Relaxed point defects in ScNi3 (Pm-3m)

Each is one defect in a periodic cell, named by the atoms that it adds and removes. Nearby atoms may have rearranged, and its site needn't be the most stable one. Unless it was free, the lattice is the bulk crystal's, which may come from another functional.

One interstitial H atom (HNi6Sc2, net moment 0.4 μB), relaxed in r2SCAN with the lattice free:
9
Lattice="-3.689 -3.689 0 0 3.689 -3.689 0 -3.689 -3.689" pbc="T T T"
Ni -3.688 -1.885 -5.565
H -1.824 -1.885 -5.565
Ni -1.824 -0.022 -5.565
Sc -3.669 -3.73 -3.721
Ni -1.824 -1.885 -3.702
Sc -3.669 -0.041 -3.721
Ni -1.824 1.804 -3.74
Ni -3.65 -1.885 -1.876
Ni -1.824 -0.059 -1.876
